Relaxed point defects in MgTiO3 (R-3)

Each is one defect in a periodic cell, named by the atoms that it adds and removes. Nearby atoms may have rearranged, and its site needn't be the most stable one. Unless it was free, the lattice is the bulk crystal's, which may come from another functional.

One interstitial Mg atom (Mg17O48Ti16, charge +2), loosely relaxed in r2SCAN:
81
Lattice="-5.0537 -8.7533 0 -10.1075 0 0 -5.0537 -2.9178 -9.2527" pbc="T T T"
Ti -15.207 -8.774 -8.969
Ti -10.068 -8.793 -8.969
Ti -7.579 -4.382 -8.994
Ti -12.622 -4.331 -8.969
O -14.17 -10.126 -8.213
O -9.113 -10.14 -8.166
O -16.853 -8.925 -8.169
O -11.834 -8.797 -8.19
O -14.333 -7.24 -8.191
O -9.416 -7.216 -8.216
O -11.734 -5.857 -8.189
O -6.571 -5.765 -8.212
O -14.314 -4.552 -8.215
O -9.283 -4.561 -8.214
O -11.933 -2.828 -8.167
O -6.887 -2.815 -8.216
Mg -7.591 -7.297 -7.279
Mg -10.101 -2.914 -7.278
Mg -5.05 -2.93 -7.279
Mg -12.634 -7.298 -6.906
Mg -12.634 -10.196 -6.682
Mg -15.143 -5.846 -6.683
Mg -10.119 -5.849 -6.683
Mg -17.687 -10.217 -6.644
O -8.272 -5.936 -5.855
O -5.885 -4.202 -5.859
O -8.58 -3.001 -5.859
O -15.847 -10.296 -5.777
O -10.79 -10.262 -5.814
O -8.428 -8.583 -5.776
O -16.123 -7.41 -5.817
O -10.987 -4.22 -5.814
O -13.624 -3.015 -5.777
O -13.444 -8.624 -5.675
O -11.079 -7.336 -5.677
O -13.376 -5.932 -5.675
Ti -7.578 -4.377 -5.129
Ti -15.17 -8.755 -4.952
Ti -10.103 -8.762 -4.952
Ti -12.627 -4.374 -4.952
Ti -7.584 -7.305 -4.386
Ti -10.109 -2.917 -4.385
Ti -5.042 -2.923 -4.388
Ti -12.633 -7.3 -4.209
O -6.835 -5.747 -3.664
O -9.135 -4.342 -3.663
O -6.771 -3.054 -3.668
O -6.59 -8.664 -3.561
O -11.785 -3.095 -3.561
O -4.367 -1.382 -3.56
O -11.633 -8.678 -3.48
O -14.327 -7.475 -3.481
O -9.227 -7.46 -3.525
O -11.94 -5.742 -3.483
O -4.091 -4.268 -3.523
O -9.424 -1.415 -3.525
Mg -10.087 -5.828 -2.653
Mg -5.068 -5.832 -2.654
Mg -7.582 -1.482 -2.656
Mg -2.527 -1.462 -2.694
Mg -7.572 -4.38 -2.436
Mg -10.112 -8.763 -2.059
Mg -15.163 -8.747 -2.06
Mg -12.622 -4.381 -2.06
O -8.279 -8.847 -1.17
O -8.479 -5.819 -1.15
O -3.36 -2.752 -1.17
O -11.1 -1.538 -1.17
O -13.327 -8.863 -1.123
O -10.931 -7.116 -1.125
O -5.899 -7.126 -1.123
O -13.641 -5.912 -1.127
O -10.797 -4.461 -1.121
O -5.882 -4.439 -1.149
O -8.376 -2.879 -1.148
O -6.042 -1.551 -1.125
Ti -7.592 -7.344 -0.369
Ti -10.143 -2.885 -0.368
Ti -5.006 -2.904 -0.368
Ti -12.635 -7.295 -0.347
Mg -7.582 -4.38 -0.042

Mg in place of one O atom (Mg17O47Ti16, charge +4), loosely relaxed in r2SCAN:
80
Lattice="-5.0537 -8.7533 0 -10.1075 0 0 -5.0537 -2.9178 -9.2527" pbc="T T T"
Ti -10.08 -8.834 -8.918
Ti -15.089 -8.701 -8.937
Ti -7.578 -4.357 -8.936
O -9.325 -7.241 -8.206
O -9.076 -10.162 -8.084
O -14.092 -10.053 -8.127
O -16.785 -8.961 -8.113
O -11.735 -8.95 -8.108
O -14.422 -7.182 -8.092
O -6.563 -5.751 -8.144
O -9.26 -4.56 -8.117
O -14.243 -4.521 -8.15
O -11.916 -2.953 -8.055
O -6.917 -2.842 -8.108
O -11.64 -5.661 -8.038
Mg -10.001 -2.811 -7.413
Mg -12.582 -7.345 -7.265
Mg -5.107 -2.912 -7.29
Mg -7.509 -7.332 -7.247
Mg -12.738 -4.387 -6.931
Mg -9.953 -6.027 -6.777
Mg -17.664 -10.202 -6.576
Mg -12.635 -10.213 -6.63
Mg -15.189 -5.849 -6.61
O -8.244 -5.952 -5.771
O -8.694 -3.07 -5.753
O -15.827 -10.378 -5.686
O -10.795 -10.285 -5.731
O -13.445 -8.553 -5.716
O -8.403 -8.57 -5.74
O -16.132 -7.395 -5.75
O -11.063 -7.322 -5.735
O -13.257 -5.778 -5.67
O -5.895 -4.191 -5.732
O -13.504 -3.088 -5.67
Ti -7.605 -4.439 -4.95
Ti -15.156 -8.711 -4.937
Ti -10.058 -8.691 -4.924
Ti -12.905 -4.37 -4.354
Ti -5.191 -2.802 -4.381
Ti -12.616 -7.31 -4.333
Ti -7.556 -7.314 -4.302
Ti -9.987 -2.785 -4.245
O -9.149 -4.323 -3.571
O -6.558 -8.679 -3.517
O -11.603 -8.617 -3.522
O -9.244 -7.462 -3.517
O -14.311 -7.445 -3.546
O -6.888 -5.743 -3.532
O -11.738 -3.114 -3.534
O -6.794 -3.057 -3.548
O -4.354 -1.371 -3.537
O -9.346 -1.322 -3.46
O -11.958 -5.736 -3.408
O -4.22 -4.249 -3.324
Mg -7.509 -1.398 -2.755
Mg -10.084 -5.837 -2.584
Mg -2.521 -1.458 -2.601
Mg -5.102 -5.892 -2.539
Mg -15.145 -8.747 -1.991
Mg -10.052 -8.726 -2.02
Mg -7.574 -4.385 -2.04
Mg -12.568 -4.425 -1.664
O -13.267 -8.824 -1.151
O -8.402 -2.755 -1.161
O -5.986 -1.567 -1.186
O -8.253 -8.84 -1.093
O -10.913 -7.139 -1.067
O -5.858 -7.145 -1.079
O -13.595 -5.985 -1.067
O -8.538 -5.917 -1.114
O -5.768 -4.47 -1.069
O -10.718 -4.446 -1.065
O -3.35 -2.751 -1.108
O -11.072 -1.548 -1.105
Ti -7.566 -7.285 -0.303
Ti -4.996 -2.984 -0.308
Ti -12.559 -7.272 -0.225
Ti -10.112 -2.874 -0.238
Ti -7.523 -1.475 -0.098

Mg in place of one O atom (Mg17O47Ti16, charge -2), loosely relaxed in r2SCAN:
80
Lattice="-5.0537 -8.7533 0 -10.1075 0 0 -5.0537 -2.9178 -9.2527" pbc="T T T"
Ti -10.048 -8.763 -8.926
Ti -15.156 -8.727 -8.936
Ti -7.562 -4.405 -8.933
O -9.083 -10.18 -8.113
O -14.132 -10.1 -8.129
O -16.812 -8.902 -8.106
O -11.76 -8.938 -8.122
O -14.408 -7.203 -8.108
O -9.358 -7.223 -8.096
O -6.558 -5.763 -8.091
O -11.626 -5.69 -8.073
O -14.229 -4.518 -8.146
O -9.266 -4.527 -8.096
O -11.894 -2.897 -8.087
O -6.881 -2.838 -8.117
Mg -10.035 -2.845 -7.268
Mg -12.573 -7.33 -7.236
Mg -7.541 -7.294 -7.191
Mg -5.071 -2.914 -7.235
Mg -12.582 -4.36 -6.914
Mg -12.623 -10.211 -6.655
Mg -17.671 -10.167 -6.633
Mg -15.149 -5.879 -6.612
Mg -10.003 -5.856 -6.61
O -15.852 -10.299 -5.796
O -10.82 -10.269 -5.757
O -13.456 -8.578 -5.755
O -13.574 -3.006 -5.814
O -8.593 -3.031 -5.756
O -8.408 -8.574 -5.742
O -16.132 -7.385 -5.723
O -11.065 -7.338 -5.736
O -8.223 -5.923 -5.714
O -13.282 -5.818 -5.717
O -5.826 -4.234 -5.733
Ti -15.145 -8.796 -4.929
Ti -10.105 -8.771 -4.942
Ti -7.51 -4.346 -4.881
Ti -12.764 -4.301 -4.466
Ti -4.916 -2.948 -4.369
Ti -12.629 -7.275 -4.329
Ti -7.564 -7.288 -4.313
Ti -10.077 -2.981 -4.348
O -11.618 -8.661 -3.55
O -6.773 -3.116 -3.551
O -9.415 -1.35 -3.565
O -6.599 -8.694 -3.517
O -14.329 -7.43 -3.538
O -9.25 -7.437 -3.507
O -6.844 -5.776 -3.481
O -9.143 -4.366 -3.533
O -4.292 -1.351 -3.545
O -11.96 -5.798 -3.392
O -11.76 -3.057 -3.415
O -4.118 -4.278 -3.186
Mg -7.564 -1.458 -2.788
Mg -10.114 -5.843 -2.565
Mg -5.048 -5.88 -2.516
Mg -2.525 -1.452 -2.547
Mg -15.167 -8.761 -2.071
Mg -10.066 -8.726 -2.067
Mg -7.557 -4.389 -2.038
Mg -12.661 -4.401 -1.777
O -13.314 -8.812 -1.335
O -8.44 -2.77 -1.201
O -5.972 -1.522 -1.239
O -8.283 -8.816 -1.096
O -10.912 -7.151 -1.075
O -5.878 -7.168 -1.094
O -8.545 -5.906 -1.107
O -10.797 -4.452 -1.056
O -11.082 -1.507 -1.096
O -13.636 -5.947 -1.026
O -5.788 -4.48 -1.025
O -3.339 -2.73 -1.027
Ti -7.563 -7.289 -0.29
Ti -12.601 -7.397 -0.243
Ti -10.076 -2.88 -0.249
Ti -5.102 -2.925 -0.23
Ti -7.53 -1.413 -0.112
